Relaxed structures: C2/m Ni3Sn4(100) on I4/mcm Hf2Si(101)

4 cells of Ni3Sn4(100) on 3 of Hf2Si(101), with [01-1] along [010]; the film is strained by −0.7% and −2.1% in the plane and +1.4% along its normal. The learned potential PET-MAD placed the film on the substrate, for up to three pairs of terminations. DFT then relaxed up to 6 Å on each side of the interface, with the rest of the substrate held and the rest of the film rigid, and the same atoms of each slab alone.

The interface (36 Hf, 24 Ni, 18 Si and 32 Sn atoms), relaxed in r2SCAN+rVV10:
110
Lattice="-4.0375 5.1422 0 -7.8051 -10.2844 0 0 0 35.84" pbc="T T F"
Hf -8.825 -5.582 6.521
Hf -7.569 -0.44 6.521
Hf -2.276 -0.44 6.521
Si -11.441 -4.907 6.668
Si -6.148 -4.907 6.668
Si -4.892 0.236 6.668
Hf -6.119 -7.651 7.223
Hf -4.863 -2.508 7.223
Hf -3.607 2.634 7.223
Hf -8.822 -8.234 8.376
Hf -7.566 -3.091 8.376
Hf -6.31 2.051 8.376
Si -7.433 -5.845 8.812
Si -6.177 -0.702 8.812
Si -0.883 -0.702 8.812
Hf -10.073 -5.066 9.155
Hf -4.78 -5.066 9.155
Hf -3.524 0.076 9.155
Hf -6.059 -7.605 10.441
Hf -4.803 -2.463 10.441
Hf -3.547 2.679 10.441
Si -8.703 -6.834 10.813
Si -7.447 -1.692 10.813
Si -2.153 -1.692 10.813
Hf -7.323 -4.448 11.212
Hf -6.067 0.694 11.212
Hf -0.774 0.694 11.212
Hf -10.086 -5.06 12.46
Hf -4.795 -5.058 12.463
Hf -3.542 0.086 12.452
Si -8.71 -2.694 12.833
Si -2.171 2.47 12.843
Si -3.425 -2.677 12.85
Hf -7.32 -7.06 13.23
Hf -4.816 3.244 13.218
Hf -6.073 -1.905 13.254
Hf -7.351 -4.458 14.539
Hf -6.08 0.712 14.517
Hf -0.821 0.709 14.506
Si -9.979 -3.69 14.917
Si -4.694 -3.646 14.903
Si -3.454 1.478 14.874
Hf -9.88 -6.418 15.225
Hf -8.605 -1.28 15.163
Hf -3.329 -1.25 15.215
Hf -4.817 3.282 16.43
Hf -7.319 -7.069 16.51
Hf -6.032 -1.885 16.615
Si -11.329 -4.615 16.897
Si -5.949 -4.647 16.933
Si -4.723 0.497 16.971
Hf -3.289 -3.833 17.299
Hf -2.136 1.317 17.257
Hf -8.63 -4.184 17.378
Ni -8.428 -1.148 17.577
Ni -3.213 -1.063 17.972
Ni -10.572 -6.313 18.148
Ni -6.618 -5.925 18.677
Sn -5.004 2.829 19.244
Sn -8.568 -7.373 19.312
Sn -4.945 -2.316 19.437
Sn -8.859 -2.369 19.632
Sn -10.711 -4.658 20.228
Sn -6.964 0.473 20.193
Sn -2.903 0.464 20.203
Sn -6.88 -4.509 20.613
Ni -2.917 3.116 20.871
Ni -2.86 -1.999 21.036
Ni -6.813 -7.112 21.172
Ni -6.823 -1.944 21.154
Ni -8.729 -8.685 21.635
Ni -4.894 1.657 21.603
Ni -4.825 -3.444 21.831
Ni -8.832 -3.467 21.957
Sn -0.865 -0.882 22.268
Sn -4.827 -0.822 22.3
Sn -8.866 -6.051 22.358
Sn -4.777 -5.993 22.38
Sn -2.81 -3.143 23.442
Sn -2.926 1.972 23.389
Sn -6.807 -8.269 23.516
Sn -6.8 -3.115 23.569
Ni -8.804 -4.536 24.355
Ni -4.834 -4.536 24.355
Ni -4.901 0.606 24.355
Ni -0.931 0.606 24.355
Sn -10.78 -5.896 25.248
Sn -6.81 -5.896 25.248
Sn -6.877 -0.754 25.248
Sn -2.907 -0.754 25.248
Sn -8.765 -8.225 26.412
Sn -8.833 -3.082 26.412
Sn -4.863 -3.082 26.412
Sn -4.93 2.06 26.412
Ni -8.789 -5.614 26.889
Ni -4.819 -5.614 26.889
Ni -4.886 -0.472 26.889
Ni -0.916 -0.472 26.889
Ni -6.791 -7.118 27.625
Ni -6.859 -1.976 27.625
Ni -2.889 -1.976 27.625
Ni -2.956 3.166 27.625
Sn -10.786 -4.491 28.421
Sn -6.816 -4.491 28.421
Sn -6.884 0.652 28.421
Sn -2.914 0.652 28.421
Sn -8.78 -6.702 29.371
Sn -8.848 -1.56 29.371
Sn -4.878 -1.56 29.371
Sn -4.945 3.582 29.371

The strained slab of C2/m Ni3Sn4(100) alone (24 Ni and 32 Sn atoms), relaxed in r2SCAN+rVV10:
56
Lattice="-4.0375 5.1422 0 -7.8051 -10.2844 0 0 0 24" pbc="T T F"
Ni -6.726 -6.301 6.638
Ni -10.696 -6.241 6.65
Ni -3.007 -1.18 6.676
Sn -8.757 -2.611 6.952
Sn -4.926 2.802 7.219
Sn -8.729 -7.571 7.277
Sn -4.842 -2.709 7.262
Ni -4.784 -5.427 7.922
Sn -6.548 0.526 8.148
Sn -7.035 -4.527 8.342
Sn -2.858 0.58 8.349
Sn -10.738 -4.532 8.386
Ni -6.876 -1.955 8.909
Ni -6.69 -7.076 9.046
Ni -2.837 -2.006 9.087
Ni -2.928 3.163 9.061
Ni -8.692 -8.592 9.727
Ni -4.855 1.664 9.746
Ni -4.873 -3.455 9.767
Ni -8.812 -3.443 9.806
Sn -8.764 -6.029 10.325
Sn -4.85 -0.892 10.282
Sn -0.873 -0.855 10.295
Sn -4.728 -6.016 10.351
Sn -2.835 -3.158 11.428
Sn -6.744 -8.27 11.476
Sn -6.8 -3.146 11.466
Sn -2.895 1.995 11.465
Ni -8.781 -4.544 12.329
Ni -4.811 -4.544 12.329
Ni -4.879 0.598 12.329
Ni -0.909 0.598 12.329
Sn -10.757 -5.904 13.222
Sn -6.787 -5.904 13.222
Sn -6.855 -0.762 13.222
Sn -2.885 -0.762 13.222
Sn -8.742 -8.232 14.386
Sn -8.81 -3.09 14.386
Sn -4.84 -3.09 14.386
Sn -4.907 2.052 14.386
Ni -8.766 -5.621 14.863
Ni -4.796 -5.621 14.863
Ni -4.864 -0.479 14.863
Ni -0.893 -0.479 14.863
Ni -6.769 -7.126 15.599
Ni -6.836 -1.984 15.599
Ni -2.866 -1.984 15.599
Ni -2.934 3.158 15.599
Sn -10.764 -4.498 16.395
Sn -6.794 -4.498 16.395
Sn -6.861 0.644 16.395
Sn -2.891 0.644 16.395
Sn -8.758 -6.71 17.345
Sn -8.825 -1.568 17.345
Sn -4.855 -1.568 17.345
Sn -4.923 3.574 17.345

The interface (36 Hf, 24 Ni, 18 Si and 32 Sn atoms), relaxed in r2SCAN+rVV10:
110
Lattice="-4.0375 5.1422 0 -7.8051 -10.2844 0 0 0 35.84" pbc="T T F"
Hf -8.825 -5.582 6.547
Hf -7.569 -0.44 6.547
Hf -2.276 -0.44 6.547
Si -11.441 -4.907 6.695
Si -6.148 -4.907 6.695
Si -4.892 0.236 6.695
Hf -6.119 -7.651 7.25
Hf -4.863 -2.508 7.25
Hf -3.607 2.634 7.25
Hf -8.822 -8.234 8.403
Hf -7.566 -3.091 8.403
Hf -6.31 2.051 8.403
Si -7.433 -5.845 8.838
Si -6.177 -0.702 8.838
Si -0.883 -0.702 8.838
Hf -10.073 -5.066 9.182
Hf -4.78 -5.066 9.182
Hf -3.524 0.076 9.182
Hf -6.059 -7.605 10.468
Hf -4.803 -2.463 10.468
Hf -3.547 2.679 10.468
Si -8.703 -6.834 10.839
Si -7.447 -1.692 10.839
Si -2.153 -1.692 10.839
Hf -7.323 -4.448 11.239
Hf -6.067 0.694 11.239
Hf -0.774 0.694 11.239
Hf -10.095 -5.065 12.497
Hf -4.797 -5.065 12.478
Hf -3.533 0.077 12.507
Si -8.727 -2.668 12.868
Si -3.418 -2.693 12.875
Si -2.166 2.459 12.877
Hf -6.069 -1.908 13.236
Hf -7.336 -7.044 13.251
Hf -4.801 3.219 13.27
Hf -7.36 -4.429 14.507
Hf -0.785 0.692 14.531
Hf -6.073 0.694 14.562
Si -4.666 -3.683 14.877
Si -9.996 -3.644 14.891
Si -3.399 1.466 14.941
Hf -9.856 -6.404 15.237
Hf -8.652 -1.271 15.281
Hf -3.25 -1.295 15.258
Hf -6.025 -1.901 16.357
Hf -7.341 -6.997 16.55
Hf -4.666 3.224 16.654
Si -11.305 -4.605 16.903
Si -6.105 -4.529 16.917
Si -4.665 0.491 16.957
Hf -3.348 -4.136 17.345
Hf -8.677 -3.823 17.258
Hf -2.037 1.156 17.318
Sn -3.026 -1.453 18.224
Sn -9.743 -6.443 18.309
Sn -5.17 -6.41 18.499
Ni -7.498 -5.273 19.076
Sn -6.011 -1.14 19.091
Ni -11.656 -4.937 19.152
Ni -4.029 0.491 19.355
Ni -3.824 -4.818 19.831
Sn -9.574 -3.769 20.236
Sn -1.826 1.458 20.265
Sn -5.94 1.834 20.328
Sn -5.9 -3.644 20.378
Sn -7.659 -6.479 21.335
Sn -3.834 3.874 21.282
Sn -3.911 -1.162 21.476
Sn -7.821 -1.315 21.658
Ni -7.625 -9.049 21.857
Ni -3.87 1.357 21.962
Ni -7.784 -3.913 22.069
Ni -3.831 -3.79 22.116
Ni -9.659 -7.559 22.69
Ni -9.796 -2.463 22.805
Ni -1.821 -2.297 22.758
Ni -5.808 -2.38 22.878
Sn -9.739 -5.038 23.299
Sn -1.817 0.206 23.309
Sn -5.825 -4.986 23.362
Sn -5.834 0.237 23.362
Sn -7.714 -7.844 24.524
Sn -7.781 -2.702 24.524
Sn -3.811 -2.702 24.524
Sn -3.879 2.44 24.524
Ni -9.705 -6.458 25.354
Ni -5.735 -6.458 25.354
Ni -5.803 -1.315 25.354
Ni -1.833 -1.316 25.354
Sn -11.696 -5.081 26.216
Sn -7.726 -5.081 26.216
Sn -7.793 0.061 26.216
Sn -3.823 0.061 26.216
Sn -9.677 -7.835 27.518
Sn -9.744 -2.693 27.518
Sn -5.774 -2.693 27.518
Sn -5.842 2.45 27.518
Ni -9.716 -5.296 27.844
Ni -5.745 -5.296 27.844
Ni -5.813 -0.154 27.844
Ni -1.843 -0.154 27.844
Ni -7.684 -8.973 28.554
Ni -7.752 -3.831 28.554
Ni -3.781 -3.831 28.554
Ni -3.849 1.311 28.554
Sn -7.712 -6.332 29.341
Sn -7.779 -1.19 29.341
Sn -3.809 -1.19 29.341
Sn -3.876 3.952 29.341

The strained slab of C2/m Ni3Sn4(100) alone (24 Ni and 32 Sn atoms), relaxed in r2SCAN+rVV10:
56
Lattice="-4.0375 5.1422 0 -7.8051 -10.2844 0 0 0 24" pbc="T T F"
Sn -9.74 -6.161 6.58
Sn -5.77 -6.161 6.58
Sn -5.838 -1.019 6.58
Sn -1.868 -1.019 6.58
Ni -7.689 -10.087 7.56
Ni -7.756 -4.944 7.56
Ni -3.786 -4.944 7.56
Ni -3.854 0.198 7.56
Sn -9.744 -3.439 8.277
Sn -5.774 -3.439 8.277
Sn -5.842 1.703 8.277
Sn -1.872 1.704 8.277
Sn -7.716 -6.43 9.5
Sn -7.784 -1.288 9.5
Sn -3.814 -1.288 9.5
Sn -3.881 3.855 9.5
Ni -7.689 -8.985 9.999
Ni -7.757 -3.842 9.999
Ni -3.787 -3.842 9.999
Ni -3.854 1.3 9.999
Ni -9.689 -7.542 10.87
Ni -9.757 -2.4 10.87
Ni -5.787 -2.4 10.87
Ni -5.854 2.743 10.87
Sn -9.728 -4.958 11.343
Sn -5.758 -4.958 11.343
Sn -5.825 0.184 11.343
Sn -1.855 0.184 11.343
Sn -7.706 -7.843 12.552
Sn -7.773 -2.701 12.552
Sn -3.803 -2.701 12.552
Sn -3.871 2.441 12.552
Ni -9.697 -6.457 13.383
Ni -5.727 -6.457 13.383
Ni -5.795 -1.315 13.383
Ni -1.825 -1.315 13.383
Sn -11.688 -5.08 14.245
Sn -7.718 -5.08 14.245
Sn -7.785 0.062 14.245
Sn -3.815 0.062 14.245
Sn -9.669 -7.834 15.546
Sn -9.736 -2.692 15.546
Sn -5.766 -2.692 15.546
Sn -5.834 2.45 15.546
Ni -9.707 -5.295 15.873
Ni -5.737 -5.295 15.873
Ni -5.805 -0.153 15.873
Ni -1.835 -0.153 15.873
Ni -7.676 -8.973 16.582
Ni -7.744 -3.83 16.582
Ni -3.773 -3.83 16.582
Ni -3.841 1.312 16.582
Sn -7.703 -6.332 17.37
Sn -7.771 -1.19 17.37
Sn -3.801 -1.19 17.37
Sn -3.868 3.953 17.37

The interface (36 Hf, 24 Ni, 18 Si and 32 Sn atoms), relaxed in r2SCAN+rVV10:
110
Lattice="-4.0375 5.1422 0 -7.8051 -10.2844 0 0 0 35.84" pbc="T T F"
Hf -8.825 -5.582 6.507
Hf -7.569 -0.44 6.507
Hf -2.276 -0.44 6.507
Si -11.441 -4.907 6.654
Si -6.148 -4.907 6.654
Si -4.892 0.236 6.654
Hf -6.119 -7.651 7.21
Hf -4.863 -2.508 7.21
Hf -3.607 2.634 7.21
Hf -8.822 -8.234 8.363
Hf -7.566 -3.091 8.363
Hf -6.31 2.051 8.363
Si -7.433 -5.845 8.798
Si -6.177 -0.702 8.798
Si -0.883 -0.702 8.798
Hf -10.073 -5.066 9.141
Hf -4.78 -5.066 9.141
Hf -3.524 0.076 9.141
Hf -6.059 -7.605 10.428
Hf -4.803 -2.463 10.428
Hf -3.547 2.679 10.428
Si -8.703 -6.834 10.799
Si -7.447 -1.692 10.799
Si -2.153 -1.692 10.799
Hf -7.323 -4.448 11.198
Hf -6.067 0.694 11.198
Hf -0.774 0.694 11.198
Hf -4.786 -5.063 12.436
Hf -10.086 -5.067 12.466
Hf -3.535 0.075 12.453
Si -8.717 -2.668 12.823
Si -3.411 -2.668 12.838
Si -2.166 2.455 12.836
Hf -7.324 -7.057 13.213
Hf -6.06 -1.911 13.177
Hf -4.805 3.233 13.216
Hf -7.359 -4.441 14.451
Hf -6.08 0.698 14.483
Hf -0.766 0.688 14.504
Si -4.652 -3.688 14.819
Si -9.961 -3.668 14.897
Si -3.438 1.462 14.852
Hf -9.861 -6.42 15.217
Hf -8.614 -1.295 15.237
Hf -3.281 -1.3 15.311
Hf -6.03 -1.926 16.287
Hf -7.329 -7.048 16.443
Hf -4.669 3.199 16.629
Si -6.004 -4.6 16.726
Si -11.235 -4.587 16.928
Si -4.748 0.502 16.877
Hf -2.038 1.193 17.16
Hf -3.441 -4.059 17.315
Hf -8.492 -3.758 17.289
Sn -9.81 -6.438 18.332
Sn -2.742 -1.299 18.456
Sn -5.695 -6.356 18.696
Ni -6.047 -3.711 18.872
Sn -6.121 -1.115 18.944
Ni -0.352 -0.18 18.937
Ni -10.233 -3.864 19.161
Ni -6.013 1.399 19.382
Ni -2.265 1.251 19.604
Ni -7.999 -5.309 19.811
Ni -4.051 -5.218 20.181
Ni -4.123 -0.146 20.308
Sn -4.162 2.678 20.394
Sn -8.04 -7.867 20.473
Sn -8.016 -2.821 20.518
Sn -4.136 -2.748 20.582
Sn -10.07 -5.016 21.557
Sn -6.087 -5.029 21.709
Sn -2.094 0.075 21.867
Sn -6.105 0.188 21.853
Ni -8.058 -6.375 22.518
Ni -8.107 -1.284 22.563
Ni -4.131 3.888 22.605
Ni -4.137 -1.285 22.651
Sn -6.044 -7.818 23.444
Sn -6.12 -2.68 23.469
Sn -2.114 -2.626 23.492
Sn -2.182 2.494 23.471
Sn -8.056 -4.926 24.634
Sn -4.086 -4.926 24.634
Sn -4.153 0.216 24.634
Sn -0.183 0.216 24.634
Ni -8.014 -7.498 25.159
Ni -8.081 -2.356 25.159
Ni -4.111 -2.356 25.159
Ni -4.178 2.787 25.159
Ni -10.053 -3.819 25.953
Ni -6.083 -3.819 25.953
Ni -6.15 1.324 25.953
Ni -2.18 1.324 25.953
Sn -10.011 -6.396 26.509
Sn -6.041 -6.396 26.509
Sn -6.109 -1.254 26.509
Sn -2.139 -1.254 26.509
Sn -7.998 -8.569 27.725
Sn -8.066 -3.427 27.725
Sn -4.096 -3.427 27.725
Sn -4.163 1.715 27.725
Ni -10.048 -4.888 28.411
Ni -6.078 -4.888 28.411
Ni -6.145 0.254 28.411
Ni -2.175 0.254 28.411
Sn -8.063 -6.101 29.373
Sn -8.13 -0.959 29.373
Sn -4.16 -0.959 29.373
Sn -4.228 4.183 29.373

The strained slab of C2/m Ni3Sn4(100) alone (24 Ni and 32 Sn atoms), relaxed in r2SCAN+rVV10:
56
Lattice="-4.0375 5.1422 0 -7.8051 -10.2844 0 0 0 24" pbc="T T F"
Sn -9.973 -6.327 6.654
Sn -6.003 -6.327 6.654
Sn -6.07 -1.185 6.654
Sn -2.101 -1.185 6.654
Ni -10.01 -3.825 7.393
Ni -6.04 -3.826 7.394
Ni -6.107 1.317 7.394
Ni -2.138 1.317 7.393
Ni -8.007 -5.291 8.109
Ni -4.037 -5.291 8.109
Ni -4.105 -0.148 8.109
Ni -0.135 -0.148 8.109
Sn -7.965 -7.838 8.45
Sn -8.032 -2.696 8.45
Sn -4.062 -2.696 8.45
Sn -4.13 2.446 8.45
Sn -9.988 -5.04 9.749
Sn -6.017 -5.04 9.749
Sn -6.085 0.102 9.749
Sn -2.115 0.103 9.749
Ni -7.997 -6.43 10.601
Ni -8.064 -1.288 10.601
Ni -4.094 -1.288 10.601
Ni -4.162 3.854 10.601
Sn -6.005 -7.82 11.448
Sn -6.073 -2.678 11.448
Sn -2.103 -2.678 11.448
Sn -2.171 2.465 11.448
Sn -7.961 -10.083 12.63
Sn -8.029 -4.941 12.63
Sn -4.059 -4.941 12.63
Sn -4.126 0.201 12.63
Ni -7.987 -7.512 13.154
Ni -8.054 -2.37 13.154
Ni -4.084 -2.37 13.154
Ni -4.152 2.772 13.154
Ni -10.026 -3.833 13.948
Ni -6.056 -3.833 13.948
Ni -6.124 1.309 13.948
Ni -2.154 1.309 13.948
Sn -9.985 -6.411 14.505
Sn -6.015 -6.411 14.505
Sn -6.082 -1.268 14.505
Sn -2.112 -1.268 14.505
Sn -7.972 -8.584 15.72
Sn -8.039 -3.442 15.72
Sn -4.069 -3.442 15.72
Sn -4.137 1.7 15.72
Ni -10.021 -4.902 16.406
Ni -6.051 -4.902 16.406
Ni -6.119 0.24 16.406
Ni -2.148 0.24 16.406
Sn -8.036 -6.116 17.369
Sn -8.104 -0.973 17.369
Sn -4.134 -0.973 17.369
Sn -4.201 4.169 17.369
